Relaxed structures from a DFT study of these cases:
- tetrakis(dimethylamido)hafnium adsorbed on a full inhibitor layer of acetylacetone (enol) (bound by Hacac → C5H7O2* + ½ H2; 2.7 per nm²) on bare Co(0001)
- the reaction Hf(NMe2)4 → C8H23HfN4* + H* (by C-H scission; Hf(NMe2)4 = tetrakis(dimethylamido)hafnium) at a full inhibitor layer of acetylacetone (enol) (bound by Hacac → C5H7O2* + ½ H2; 2.7 per nm²) on bare Co(0001)
- the reaction [C5H7O2]* + Hf(NMe2)4 → NMe2* + [C5H7O2]Hf(NMe2)3* (Hf(NMe2)4 = tetrakis(dimethylamido)hafnium) at a full inhibitor layer of acetylacetone (enol) (bound by Hacac → C5H7O2* + ½ H2; 2.7 per nm²) on bare Co(0001)
- the reaction Hf(NMe2)4 → Hf(NMe2)3* + NMe2* (Hf(NMe2)4 = tetrakis(dimethylamido)hafnium) at a full inhibitor layer of acetylacetone (enol) (bound by Hacac → C5H7O2* + ½ H2; 2.7 per nm²) on bare Co(0001)
- tetrakis(dimethylamido)hafnium adsorbed on a full inhibitor layer of acetylacetone (enol) (bound by Hacac → C5H7O2* + ½ H2; 2.7 per nm²), less one molecule per cell, on bare Co(0001)
- the reaction Hf(NMe2)4 → Hf(NMe2)3* + NMe2* (Hf(NMe2)4 = tetrakis(dimethylamido)hafnium) at a full inhibitor layer of acetylacetone (enol) (bound by Hacac → C5H7O2* + ½ H2; 2.7 per nm²), less one molecule per cell, on bare Co(0001)
- the reaction Hf(NMe2)4 → C8H23HfN4* + H* (by C-H scission; Hf(NMe2)4 = tetrakis(dimethylamido)hafnium) at a full inhibitor layer of acetylacetone (enol) (bound by Hacac → C5H7O2* + ½ H2; 2.7 per nm²), less one molecule per cell, on bare Co(0001)
- the reaction [C5H7O2]* + Hf(NMe2)4 → NMe2* + [C5H7O2]Hf(NMe2)3* (Hf(NMe2)4 = tetrakis(dimethylamido)hafnium) at a full inhibitor layer of acetylacetone (enol) (bound by Hacac → C5H7O2* + ½ H2; 2.7 per nm²), less one molecule per cell, on bare Co(0001)

They can include metastable forms and reference structures, such as a clean host or a free molecule. Learned potentials proposed many of the starting structures, and made any amorphous part.

A slab (C20Co112H28O8, net moment 200.9 μB), relaxed in r2SCAN+rVV10 with the first 56 atoms held:
168
Lattice="13.0347 0 0 -6.5174 11.2884 0 0 0 25" pbc="T T F"
Co 3.724 0.537 6
Co 10.242 0.537 6
Co -0.466 1.344 6
Co 6.052 1.344 6
Co 1.862 2.15 6
Co 8.38 2.15 6
Co 4.19 2.957 6
Co 10.707 2.957 6
Co 0 3.763 6
Co 6.517 3.763 6
Co 2.328 4.569 6
Co 8.845 4.569 6
Co -1.862 5.375 6
Co 4.655 5.375 6
Co 0.465 6.182 6
Co 6.983 6.182 6
Co -3.724 6.988 6
Co 2.793 6.988 6
Co -1.397 7.794 6
Co 5.121 7.794 6
Co 0.931 8.601 6
Co 7.448 8.601 6
Co -3.259 9.407 6
Co 3.259 9.407 6
Co -0.931 10.213 6
Co 5.586 10.213 6
Co -5.121 11.02 6
Co 1.397 11.02 6
Co 5.121 0.269 8.001
Co 11.638 0.269 8.001
Co 0.931 1.075 8.001
Co 7.448 1.075 8.001
Co 3.259 1.881 8.001
Co 9.776 1.881 8.001
Co -0.931 2.688 8.001
Co 5.586 2.688 8.001
Co 1.397 3.494 8.001
Co 7.914 3.494 8.001
Co 3.724 4.3 8.001
Co 10.242 4.3 8.001
Co -0.465 5.107 8.001
Co 6.052 5.107 8.001
Co 1.862 5.913 8.001
Co 8.38 5.913 8.001
Co -2.328 6.719 8.001
Co 4.19 6.719 8.001
Co 0 7.526 8.001
Co 6.517 7.526 8.001
Co -4.19 8.332 8.001
Co 2.328 8.332 8.001
Co -1.862 9.138 8.001
Co 4.655 9.138 8.001
Co 0.466 9.945 8.001
Co 6.983 9.945 8.001
Co -3.724 10.751 8.001
Co 2.793 10.751 8.001
Co -0.462 1.333 10.015
Co 10.689 2.965 10.047
Co 0.018 3.759 10.016
Co -1.869 5.368 10.027
Co 4.644 5.386 10.047
Co 0.507 6.187 10.045
Co -3.718 6.986 10.035
Co -1.384 7.797 10.013
Co 0.954 8.606 10.02
Co -3.245 9.421 10.027
Co -0.93 10.231 10.029
Co -5.099 11.01 10.037
Co 1.4 11.043 10.026
Co 3.756 0.559 10.122
Co 10.258 0.563 10.055
Co 6.054 1.356 10.079
Co 1.891 2.168 10.069
Co 8.394 2.164 10.116
Co 4.197 2.956 10.1
Co 6.531 3.742 10.072
Co 2.329 4.584 10.127
Co 8.857 4.562 10.116
Co 7.006 6.204 10.058
Co 2.796 6.987 10.128
Co 5.128 7.802 10.102
Co 7.44 8.603 10.065
Co 3.287 9.391 10.069
Co 5.609 10.2 10.123
Co 0.892 1.069 11.895
Co -0.905 2.684 11.91
Co -0.477 5.139 11.887
Co 6.064 5.11 11.902
Co -2.301 6.742 11.927
Co -0.025 7.538 11.916
Co -4.135 8.342 11.926
Co -1.836 9.138 11.927
Co 0.487 9.918 11.911
Co 2.775 10.743 11.904
Co 11.612 0.277 12.016
Co 7.466 1.024 12.024
Co 1.319 3.479 12.039
Co 3.768 4.322 12.03
Co 8.401 5.963 12.029
Co 2.286 8.378 12.047
Co -3.719 10.735 12.011
Co 5.228 0.195 12.092
Co 9.843 1.873 12.093
Co 5.602 2.66 12.085
Co 7.855 3.54 12.139
Co 10.351 4.314 12.082
Co 4.243 6.671 12.056
Co 6.594 7.532 12.066
Co 7.092 9.971 12.075
Co 3.141 1.84 12.151
Co 1.795 5.918 12.193
Co 4.603 9.181 12.161
O 8.218 2.129 13.576
O 3.98 2.999 13.57
O 8.648 4.799 13.64
O 2.419 7.193 13.647
O 5.145 7.757 13.598
O 3.222 0.384 13.701
O 1.699 4.565 13.711
O 5.093 10.486 13.692
C 4.515 0.106 13.983
C 5.471 1.185 14.043
C 10.335 3.134 14.041
C 9.916 4.519 14.012
C 6.398 10.399 14.019
C 9.461 1.987 14.069
C 5.149 2.586 14.09
C 6.401 7.842 14.07
C 7.047 9.132 14.083
H 6.41 0.936 14.523
H 0.088 1.197 14.458
H 11.309 2.966 14.494
H -2.602 6.533 14.532
H -5.005 9.14 14.545
H -2.315 9.326 14.484
H 6.679 5.817 14.709
H 2.669 11.26 14.716
C 0.388 0.232 14.879
C -2.45 5.517 14.912
C 2.518 7.076 14.924
C -1.786 10.201 14.876
H 1.472 0.212 14.967
H 5.353 4.471 15.017
C 1.944 4.659 14.964
H -1.377 5.331 14.978
H -0.727 9.954 14.959
C 9.623 0.903 15.084
C 6.828 6.825 15.076
H 6.809 3.447 15.153
C 5.72 3.457 15.161
H 3.585 8.893 15.182
H 10.668 0.724 15.319
H 2.228 2.583 15.28
H 7.884 6.942 15.314
C 2.341 5.855 15.577
H 1.885 8.965 15.62
C 2.783 8.338 15.673
H 0.657 3.187 15.783
C 1.726 3.42 15.77
H -0.058 0.138 15.878
H -2.884 5.455 15.92
H -2.183 10.424 15.876
H 9.093 1.202 15.998
H 6.24 6.965 15.994
H 5.373 3.104 16.141
H 2.473 5.842 16.65
H 3.025 8.153 16.718
H 2.077 3.529 16.795

A slab (C20Co112H28O8, net moment 201 μB), relaxed in r2SCAN+rVV10 with the first 56 atoms held:
168
Lattice="13.0347 0 0 -6.5174 11.2884 0 0 0 25" pbc="T T F"
Co 3.724 0.537 6
Co 10.242 0.537 6
Co -0.466 1.344 6
Co 6.052 1.344 6
Co 1.862 2.15 6
Co 8.38 2.15 6
Co 4.19 2.957 6
Co 10.707 2.957 6
Co 0 3.763 6
Co 6.517 3.763 6
Co 2.328 4.569 6
Co 8.845 4.569 6
Co -1.862 5.375 6
Co 4.655 5.375 6
Co 0.465 6.182 6
Co 6.983 6.182 6
Co -3.724 6.988 6
Co 2.793 6.988 6
Co -1.397 7.794 6
Co 5.121 7.794 6
Co 0.931 8.601 6
Co 7.448 8.601 6
Co -3.259 9.407 6
Co 3.259 9.407 6
Co -0.931 10.213 6
Co 5.586 10.213 6
Co -5.121 11.02 6
Co 1.397 11.02 6
Co 5.121 0.269 8.001
Co 11.638 0.269 8.001
Co 0.931 1.075 8.001
Co 7.448 1.075 8.001
Co 3.259 1.881 8.001
Co 9.776 1.881 8.001
Co -0.931 2.688 8.001
Co 5.586 2.688 8.001
Co 1.397 3.494 8.001
Co 7.914 3.494 8.001
Co 3.724 4.3 8.001
Co 10.242 4.3 8.001
Co -0.465 5.107 8.001
Co 6.052 5.107 8.001
Co 1.862 5.913 8.001
Co 8.38 5.913 8.001
Co -2.328 6.719 8.001
Co 4.19 6.719 8.001
Co 0 7.526 8.001
Co 6.517 7.526 8.001
Co -4.19 8.332 8.001
Co 2.328 8.332 8.001
Co -1.862 9.138 8.001
Co 4.655 9.138 8.001
Co 0.466 9.945 8.001
Co 6.983 9.945 8.001
Co -3.724 10.751 8.001
Co 2.793 10.751 8.001
Co -0.462 1.337 10.032
Co 10.697 2.966 10.05
Co 0.023 3.766 10.03
Co -1.868 5.369 10.029
Co 4.657 5.387 10.024
Co -3.725 6.984 10.032
Co -1.376 7.802 10.028
Co 0.92 8.607 10.024
Co 7.439 8.613 10.038
Co -3.255 9.426 10.029
Co 3.287 9.403 10.033
Co -0.94 10.25 10.047
Co 1.396 11.051 10.016
Co 3.756 0.549 10.11
Co 10.263 0.563 10.062
Co 6.041 1.361 10.11
Co 1.886 2.157 10.065
Co 8.39 2.165 10.116
Co 4.194 2.967 10.064
Co 6.542 3.753 10.066
Co 2.314 4.587 10.08
Co 8.86 4.563 10.126
Co 0.485 6.209 10.097
Co 7.003 6.202 10.051
Co 2.803 6.963 10.076
Co 5.144 7.807 10.123
Co 5.602 10.204 10.131
Co -5.115 11.009 10.062
Co 0.908 1.079 11.923
Co -0.885 2.692 11.938
Co -0.474 5.094 11.91
Co 6.026 5.148 11.892
Co -2.306 6.734 11.921
Co -4.141 8.338 11.91
Co 2.291 8.348 11.893
Co -1.852 9.117 11.919
Co 0.488 9.929 11.903
Co 2.76 10.756 11.896
Co 11.64 0.295 12.03
Co 7.442 1.031 12.038
Co 3.237 1.881 12.045
Co 5.526 2.736 12.016
Co 1.373 3.463 12.039
Co 3.724 4.326 11.963
Co 8.392 5.957 12.033
Co 4.178 6.734 12.028
Co -3.751 10.759 12.021
Co 9.846 1.875 12.075
Co 7.837 3.543 12.139
Co 10.352 4.308 12.082
Co 6.605 7.512 12.091
Co -0.02 7.56 12.098
Co 7.054 9.917 12.103
Co 5.227 0.174 12.186
Co 1.853 5.953 12.179
Co 4.517 9.157 12.158
O 8.179 2.117 13.591
O 2.392 4.522 13.591
O 8.581 4.798 13.646
O 5.237 10.39 13.61
O 3.322 0.621 13.678
O 0.87 6.817 13.746
O 4.59 7.741 13.681
C 9.444 1.975 14.036
O 5.463 2.874 14.042
C 10.294 3.142 14.029
C 9.855 4.519 14.007
C 5.885 7.519 13.999
C 6.818 8.634 14.026
C 6.471 10.041 14.034
C -2.107 11.2 14.024
C 5.717 0.522 14.196
H -3.26 9.429 14.447
H 11.273 2.985 14.477
H -2.646 6.532 14.519
H 7.761 8.405 14.517
H 5.608 5.465 14.564
H 0.45 0.724 14.681
C 5.848 1.879 14.684
H -1.526 9.264 14.738
H -0.115 11.116 14.678
H 2.674 11.238 14.682
C -2.372 9.944 14.816
C 2.255 4.527 14.886
C -2.521 5.517 14.914
C 6.113 6.363 14.932
C 9.689 0.867 15.01
H -1.455 5.304 15.015
H 7.173 6.138 15.044
C 0.991 6.664 15.008
C -5.956 10.981 15.029
H 10.752 0.657 15.107
H 2.67 2.447 15.072
H -4.898 10.786 15.182
H 0.644 8.698 15.475
C 2.839 3.374 15.625
C 1.637 5.558 15.578
H 3.922 3.513 15.677
H -0.711 7.631 15.839
H -2.985 5.474 15.909
H 5.686 6.615 15.913
C 0.379 7.715 15.874
H -2.518 10.206 15.873
H 9.295 1.153 15.993
H 6.554 10.876 15.988
C 6.397 2.104 16.062
H 6.944 3.048 16.089
H 7.035 1.283 16.381
H 2.436 3.301 16.634
H 1.64 5.493 16.658
H 5.56 2.169 16.767
H 0.706 7.632 16.909

A slab (C28Co112H52HfN4O8, net moment 201.1 μB), relaxed in r2SCAN+rVV10 with the first 56 atoms held:
205
Lattice="13.0347 0 0 -6.5174 11.2884 0 0 0 30" pbc="T T F"
Co 3.724 0.537 6
Co 10.242 0.537 6
Co -0.466 1.344 6
Co 6.052 1.344 6
Co 1.862 2.15 6
Co 8.38 2.15 6
Co 4.19 2.957 6
Co 10.707 2.957 6
Co 0 3.763 6
Co 6.517 3.763 6
Co 2.328 4.569 6
Co 8.845 4.569 6
Co -1.862 5.375 6
Co 4.655 5.375 6
Co 0.465 6.182 6
Co 6.983 6.182 6
Co -3.724 6.988 6
Co 2.793 6.988 6
Co -1.397 7.794 6
Co 5.121 7.794 6
Co 0.931 8.601 6
Co 7.448 8.601 6
Co -3.259 9.407 6
Co 3.259 9.407 6
Co -0.931 10.213 6
Co 5.586 10.213 6
Co -5.121 11.02 6
Co 1.397 11.02 6
Co 5.121 0.269 8.001
Co 11.638 0.269 8.001
Co 0.931 1.075 8.001
Co 7.448 1.075 8.001
Co 3.259 1.881 8.001
Co 9.776 1.881 8.001
Co -0.931 2.688 8.001
Co 5.586 2.688 8.001
Co 1.397 3.494 8.001
Co 7.914 3.494 8.001
Co 3.724 4.3 8.001
Co 10.242 4.3 8.001
Co -0.465 5.107 8.001
Co 6.052 5.107 8.001
Co 1.862 5.913 8.001
Co 8.38 5.913 8.001
Co -2.328 6.719 8.001
Co 4.19 6.719 8.001
Co 0 7.526 8.001
Co 6.517 7.526 8.001
Co -4.19 8.332 8.001
Co 2.328 8.332 8.001
Co -1.862 9.138 8.001
Co 4.655 9.138 8.001
Co 0.466 9.945 8.001
Co 6.983 9.945 8.001
Co -3.724 10.751 8.001
Co 2.793 10.751 8.001
Co 10.24 0.567 10.014
Co -0.461 1.39 10.048
Co -1.851 5.364 10.045
Co 4.647 5.375 10.037
Co 6.993 6.204 10.049
Co -3.713 6.973 10.006
Co -1.354 7.787 10.049
Co -3.253 9.413 10.005
Co 3.275 9.392 10.031
Co -0.918 10.225 10.041
Co 5.598 10.221 10.017
Co -5.102 11.021 10.026
Co 1.392 11.022 10.019
Co 3.755 0.545 10.126
Co 6.045 1.349 10.091
Co 1.892 2.151 10.092
Co 8.383 2.174 10.06
Co 4.184 2.944 10.095
Co 10.722 2.972 10.091
Co 6.525 3.737 10.076
Co 0.007 3.759 10.102
Co 2.312 4.572 10.085
Co 8.862 4.558 10.12
Co 0.486 6.2 10.078
Co 2.804 6.995 10.087
Co 5.138 7.797 10.073
Co 0.956 8.584 10.115
Co 7.432 8.591 10.063
Co 11.604 0.285 11.903
Co 6.052 5.112 11.894
Co -2.346 6.728 11.909
Co -4.182 8.309 11.895
Co -1.894 9.117 11.895
Co 2.814 10.738 11.874
Co 0.909 1.028 11.952
Co 7.491 1.032 11.974
Co 9.826 1.886 11.995
Co 3.753 4.326 11.988
Co -0.428 5.145 11.973
Co 8.338 5.941 12.006
Co 4.228 6.707 12.013
Co 4.683 9.21 11.988
Co 0.462 9.925 11.98
Co 7.009 9.942 11.965
Co -3.726 10.695 11.993
Co 5.207 0.191 12.096
Co 5.613 2.656 12.076
Co 1.393 3.48 12.083
Co 7.857 3.531 12.141
Co 10.337 4.36 12.087
Co 1.935 5.922 12.053
Co 6.57 7.537 12.137
Co 2.409 8.364 12.06
Co 3.191 1.844 12.206
Co -0.907 2.713 12.209
Co -0.069 7.558 12.197
H 6.392 11.236 12.866
O 5.127 8.014 13.504
O 8.478 2.06 13.567
O 4.247 2.928 13.61
O 0.628 6.173 13.647
O 3.228 0.306 13.693
C 1.361 2.151 13.718
O 8.199 4.878 13.681
O 0.269 8.924 13.718
H 1.062 1.073 13.809
N 0.293 3.059 13.797
C 9.734 2.281 13.994
C 1.89 6.415 14.035
C 5.491 0.931 14.142
C 5.35 2.371 14.123
C 10.198 3.635 14.14
C 9.483 4.844 14.055
C 6.352 7.875 14.118
C -2.063 11.251 14.098
C 2.323 7.781 14.168
C 1.512 8.916 14.171
H 10.396 0.262 14.346
H -5.011 9.318 14.325
H 2.154 2.299 14.454
H -3.494 6.949 14.487
H -2.43 9.159 14.482
H 6.403 0.595 14.618
H -1.897 3.724 14.646
H 2.568 4.426 14.564
H 5.815 5.883 14.635
H 3.305 7.912 14.599
C 7.006 9.106 14.64
H 1.684 11.025 14.612
C 10.398 1.232 14.838
H -1.978 6.103 14.848
H 6.294 4.153 14.867
C 2.611 5.445 14.931
C -3.066 6.019 14.868
H 11.438 1.505 15.01
H 3.661 5.734 14.993
C -2.029 10.043 14.989
C 0.142 3.636 15.129
H -0.22 4.662 15.098
C 6.335 6.728 15.084
C 1.9 10.056 15.059
C 6.077 3.139 15.18
H -1.031 9.814 15.343
H 2.961 10.001 15.301
H 7.02 2.653 15.426
H 7.335 6.415 15.373
C 6.527 9.893 15.628
H -4.788 11.184 15.635
H -0.542 3.028 15.737
H 1.095 3.622 15.658
H 9.89 1.137 15.806
H -2.68 10.259 15.845
H 2.185 5.49 15.941
H -3.386 5.892 15.911
H 5.787 7.043 15.985
H 1.325 9.966 15.992
H 0.208 0.687 16.063
H 5.448 3.166 16.08
O 5.334 9.704 16.221
C -5.729 11.052 16.166
H 2.956 7.625 16.698
H -5.535 10.909 17.235
H 10.685 2.508 17.407
H 1.422 7.705 17.568
H 8.369 1.597 17.662
C 2.514 7.641 17.694
H 12.041 1.547 18.022
Hf 4.465 10.091 17.97
C 10.994 1.815 18.204
H 2.732 6.675 18.174
N 10.156 0.633 18.255
H 6.568 8.269 18.407
H 8.155 0.069 18.535
C 8.766 0.972 18.478
N 3.035 8.747 18.462
H 10.958 2.37 19.153
H -5.177 9.201 19.169
C 6.809 8.886 19.282
H 8.634 1.538 19.411
N 5.913 10.024 19.382
C 2.532 8.762 19.822
H 1.437 8.868 19.842
H 6.749 8.237 20.167
H 2.787 7.839 20.363
H 2.953 9.603 20.384
C 6.208 10.858 20.522
H -5.805 11.265 20.472
H 12.03 0.408 20.57
H 6.131 10.298 21.466

A slab (C23Co112H45HfN4O6, net moment 200.7 μB), relaxed in r2SCAN+rVV10 with the first 56 atoms held:
191
Lattice="13.0347 0 0 -6.5174 11.2884 0 0 0 27.5" pbc="T T F"
Co 3.724 0.537 6
Co 10.242 0.537 6
Co -0.466 1.344 6
Co 6.052 1.344 6
Co 1.862 2.15 6
Co 8.38 2.15 6
Co 4.19 2.957 6
Co 10.707 2.957 6
Co 0 3.763 6
Co 6.517 3.763 6
Co 2.328 4.569 6
Co 8.845 4.569 6
Co -1.862 5.375 6
Co 4.655 5.375 6
Co 0.465 6.182 6
Co 6.983 6.182 6
Co -3.724 6.988 6
Co 2.793 6.988 6
Co -1.397 7.794 6
Co 5.121 7.794 6
Co 0.931 8.601 6
Co 7.448 8.601 6
Co -3.259 9.407 6
Co 3.259 9.407 6
Co -0.931 10.213 6
Co 5.586 10.213 6
Co -5.121 11.02 6
Co 1.397 11.02 6
Co 5.121 0.269 8.001
Co 11.638 0.269 8.001
Co 0.931 1.075 8.001
Co 7.448 1.075 8.001
Co 3.259 1.881 8.001
Co 9.776 1.881 8.001
Co -0.931 2.688 8.001
Co 5.586 2.688 8.001
Co 1.397 3.494 8.001
Co 7.914 3.494 8.001
Co 3.724 4.3 8.001
Co 10.242 4.3 8.001
Co -0.465 5.107 8.001
Co 6.052 5.107 8.001
Co 1.862 5.913 8.001
Co 8.38 5.913 8.001
Co -2.328 6.719 8.001
Co 4.19 6.719 8.001
Co 0 7.526 8.001
Co 6.517 7.526 8.001
Co -4.19 8.332 8.001
Co 2.328 8.332 8.001
Co -1.862 9.138 8.001
Co 4.655 9.138 8.001
Co 0.466 9.945 8.001
Co 6.983 9.945 8.001
Co -3.724 10.751 8.001
Co 2.793 10.751 8.001
Co 10.26 0.534 10.027
Co -0.475 1.348 10.013
Co 8.392 2.141 10.018
Co 1.892 2.157 10.044
Co 0.009 3.781 10.026
Co 6.523 3.752 10.049
Co 6.994 6.207 10.035
Co -3.711 6.99 10.014
Co -1.379 7.784 10.025
Co 7.44 8.602 10.047
Co -3.263 9.422 10.023
Co -5.116 11.018 10.039
Co 1.391 11.009 10.033
Co 3.741 0.553 10.101
Co 6.045 1.367 10.067
Co 4.215 2.947 10.118
Co 10.692 2.998 10.085
Co 2.348 4.589 10.068
Co 8.886 4.573 10.066
Co -1.842 5.348 10.118
Co 4.663 5.381 10.052
Co 0.487 6.166 10.148
Co 2.791 6.979 10.089
Co 5.126 7.808 10.095
Co 0.938 8.592 10.078
Co 3.267 9.379 10.079
Co -0.925 10.238 10.054
Co 5.599 10.199 10.112
Co 0.895 1.097 11.902
Co 7.487 1.089 11.941
Co 9.789 1.873 11.935
Co -0.914 2.71 11.912
Co 1.361 3.52 11.921
Co 7.965 3.509 11.938
Co 6.124 5.103 11.921
Co 8.412 5.892 11.948
Co -2.374 6.692 11.947
Co -4.156 8.315 11.937
Co -1.899 9.136 11.897
Co 2.767 10.76 11.908
Co 11.617 0.285 11.999
Co 3.744 4.33 12
Co 4.219 6.667 12.006
Co -0.127 7.522 12.032
Co 6.592 7.533 12.047
Co 0.455 9.975 12.007
Co 7.083 9.971 12.044
Co -3.726 10.728 11.996
Co 5.197 0.258 12.07
Co 3.155 1.893 12.123
Co -0.481 5.134 12.134
Co 2.313 8.285 12.057
Co 4.571 9.176 12.147
Co 5.702 2.719 12.164
Co 1.889 5.872 12.163
Co 10.248 4.29 12.422
O 0.586 8.637 13.533
O 3.464 0.437 13.592
O 3.953 3.069 13.55
O 5.034 7.747 13.571
O 5.199 10.507 13.663
H 10.169 1.629 13.939
C 4.737 0.262 13.998
C 5.626 1.405 13.972
C 6.303 7.747 14.019
C 1.788 8.275 14.037
C 7.037 8.981 14.01
C 6.501 10.312 13.971
C 5.141 2.768 14.102
C 1.224 5.7 14.108
C 2.091 6.872 14.1
H -1.205 2.26 14.175
O -0.164 5.773 14.189
H 0.516 1.063 14.429
H 8.333 2.986 14.431
N 10.314 3.735 14.363
H 6.574 1.228 14.477
C 10.79 2.365 14.509
H 6.44 5.69 14.504
H 3.07 6.675 14.525
H -5.009 8.909 14.453
H 2.387 10.276 14.494
H 1.328 3.593 14.553
H -1.99 9.531 14.561
H 8.506 4.714 14.838
C 0.615 0.058 14.853
C 8.965 3.737 14.94
C 1.748 4.541 14.914
H 2.827 4.456 14.863
C 6.719 6.65 14.932
C 2.454 9.275 14.932
H -1.939 7.617 14.977
C -1.544 10.44 14.957
H -4.844 11.149 15.005
H 7.8 6.658 15.076
H 3.506 9.034 15.078
H -0.482 10.266 15.122
C 5.474 3.541 15.337
H 5.086 4.553 15.268
H -3.508 8.241 15.441
H 6.542 3.567 15.543
H 10.736 2.026 15.553
H 0.1 0.049 15.82
Hf -1.412 5.152 15.825
C -2.655 7.652 15.811
H 6.227 6.761 15.908
H 0.138 7.814 15.901
H 1.955 9.295 15.908
H -2.025 10.675 15.916
H 8.993 3.463 16.009
H 1.447 4.694 15.961
H 4.979 3.05 16.185
N -3.055 6.322 16.194
H 0.38 2.609 16.31
H -2.19 8.22 16.633
H 1.566 7.346 16.84
C 0.465 7.426 16.866
N -1.341 3.547 17.083
H -0.708 1.542 17.2
C -0.292 2.56 17.168
N -0.141 6.148 17.159
H 8.361 7.159 17.241
C 9.109 6.362 17.347
H 8.559 5.424 17.46
H 0.226 8.183 17.633
H 10.235 2.393 18.091
H 0.317 2.686 18.078
C 10.754 3.363 18.167
H 9.996 4.145 18.181
H -3.379 6.56 18.285
H 1.45 5.554 18.429
C 0.355 5.707 18.444
H -0.111 4.774 18.749
H -1.778 3.379 19.148
H 0.161 6.456 19.228

A slab (C23Co112H45HfN4O6, net moment 200.6 μB), relaxed in r2SCAN+rVV10 with the first 56 atoms held:
191
Lattice="13.0347 0 0 -6.5174 11.2884 0 0 0 27.5" pbc="T T F"
Co 3.724 0.537 6
Co 10.242 0.537 6
Co -0.466 1.344 6
Co 6.052 1.344 6
Co 1.862 2.15 6
Co 8.38 2.15 6
Co 4.19 2.957 6
Co 10.707 2.957 6
Co 0 3.763 6
Co 6.517 3.763 6
Co 2.328 4.569 6
Co 8.845 4.569 6
Co -1.862 5.375 6
Co 4.655 5.375 6
Co 0.465 6.182 6
Co 6.983 6.182 6
Co -3.724 6.988 6
Co 2.793 6.988 6
Co -1.397 7.794 6
Co 5.121 7.794 6
Co 0.931 8.601 6
Co 7.448 8.601 6
Co -3.259 9.407 6
Co 3.259 9.407 6
Co -0.931 10.213 6
Co 5.586 10.213 6
Co -5.121 11.02 6
Co 1.397 11.02 6
Co 5.121 0.269 8.001
Co 11.638 0.269 8.001
Co 0.931 1.075 8.001
Co 7.448 1.075 8.001
Co 3.259 1.881 8.001
Co 9.776 1.881 8.001
Co -0.931 2.688 8.001
Co 5.586 2.688 8.001
Co 1.397 3.494 8.001
Co 7.914 3.494 8.001
Co 3.724 4.3 8.001
Co 10.242 4.3 8.001
Co -0.465 5.107 8.001
Co 6.052 5.107 8.001
Co 1.862 5.913 8.001
Co 8.38 5.913 8.001
Co -2.328 6.719 8.001
Co 4.19 6.719 8.001
Co 0 7.526 8.001
Co 6.517 7.526 8.001
Co -4.19 8.332 8.001
Co 2.328 8.332 8.001
Co -1.862 9.138 8.001
Co 4.655 9.138 8.001
Co 0.466 9.945 8.001
Co 6.983 9.945 8.001
Co -3.724 10.751 8.001
Co 2.793 10.751 8.001
Co 10.261 0.547 10.032
Co -0.471 1.357 10.018
Co 8.393 2.144 10.025
Co 0.019 3.784 10.029
Co 4.665 5.376 10.048
Co -3.71 6.988 10.012
Co -1.377 7.785 10.02
Co -3.269 9.418 10.025
Co -0.929 10.23 10.042
Co -5.12 11.013 10.048
Co 1.389 11.012 10.026
Co 3.742 0.546 10.113
Co 6.044 1.362 10.065
Co 1.895 2.15 10.052
Co 4.204 2.941 10.11
Co 10.695 3.003 10.088
Co 6.52 3.749 10.051
Co 2.353 4.589 10.068
Co 8.884 4.574 10.063
Co -1.836 5.347 10.112
Co 0.494 6.172 10.138
Co 6.989 6.211 10.051
Co 2.8 6.987 10.072
Co 5.147 7.813 10.113
Co 0.94 8.593 10.069
Co 7.432 8.597 10.062
Co 3.266 9.389 10.064
Co 5.602 10.216 10.108
Co 0.897 1.096 11.911
Co 7.486 1.082 11.941
Co -0.908 2.725 11.916
Co 1.387 3.513 11.927
Co 7.959 3.513 11.939
Co 6.122 5.106 11.932
Co 8.406 5.897 11.948
Co -2.371 6.704 11.934
Co -4.171 8.308 11.934
Co -1.906 9.135 11.893
Co 2.763 10.78 11.9
Co 11.615 0.326 12.009
Co 9.784 1.902 11.952
Co 3.772 4.319 11.994
Co 4.206 6.675 11.986
Co -0.125 7.516 12.025
Co 2.306 8.291 12.039
Co 0.457 9.967 11.987
Co -3.751 10.72 12.011
Co 5.201 0.219 12.062
Co 3.169 1.871 12.149
Co 5.687 2.679 12.123
Co -0.453 5.135 12.121
Co 1.91 5.876 12.133
Co 4.548 9.211 12.102
Co 7.058 9.956 12.072
Co 6.595 7.505 12.169
Co 10.271 4.341 12.373
O 4.843 7.846 13.515
O 0.582 8.634 13.519
O 3.374 0.388 13.634
O 4.113 3.012 13.553
O 5.211 10.515 13.635
C 4.647 0.109 13.986
C 5.599 1.19 14.02
H 10.033 1.907 13.996
C 1.782 8.292 14.034
C 6.937 8.869 14.016
C 6.492 10.252 13.979
C 5.263 2.588 14.1
C 1.304 5.702 14.072
C 2.123 6.902 14.097
C 6.045 7.736 14.103
O -0.081 5.744 14.153
H -1.294 2.37 14.281
H 8.338 3.417 14.45
H 1.482 3.578 14.443
N 10.37 3.997 14.379
H -2.088 9.308 14.443
H 2.415 10.305 14.404
H 6.547 0.939 14.489
H 0.534 0.964 14.518
H 3.108 6.731 14.512
H 7.884 8.733 14.525
C 10.706 2.589 14.576
H 8.621 5.136 14.737
H -3.547 7.089 14.695
H 6.177 4.378 14.825
C 1.877 4.528 14.829
H 2.959 4.485 14.752
C 9.019 4.14 14.928
C 2.428 9.33 14.903
C -1.667 10.217 14.882
C -5.909 11.234 14.915
H 5.227 6.099 15.147
H 3.461 9.075 15.129
H -0.61 10.044 15.072
H -4.857 11.01 15.077
C 5.826 3.424 15.2
C 6.05 6.801 15.268
H 6.978 6.248 15.368
H 10.575 2.287 15.623
H 6.648 2.917 15.699
C -3.574 7.37 15.756
H -3.457 8.462 15.81
H 1.871 9.427 15.841
H -2.177 10.405 15.836
H 5.034 3.605 15.936
H 1.597 4.627 15.886
Hf -1.225 5.3 15.892
H -6.444 11.203 15.872
H 9.002 3.943 16.014
H 0.132 7.884 16.077
H 8.461 7.151 16.151
H 5.89 7.366 16.195
H 0.226 2.576 16.255
N -2.559 6.703 16.524
H 1.704 7.546 16.832
C 0.614 7.456 16.961
H 12.047 1.598 17.086
C -0.434 2.55 17.125
N -1.322 3.686 17.148
N 0.217 6.082 17.156
H 0.343 8.084 17.827
C -2.59 7.197 17.888
H -2.457 8.29 17.916
H 0.205 2.505 18.022
H 1.997 5.548 18.172
H 10.255 2.74 18.35
C 10.867 3.656 18.321
H 10.186 4.509 18.335
C 0.9 5.547 18.306
H -3.56 6.982 18.365
H 0.585 4.525 18.506
H -1.803 6.742 18.487
H 0.702 6.148 19.209
H -1.58 3.677 19.254
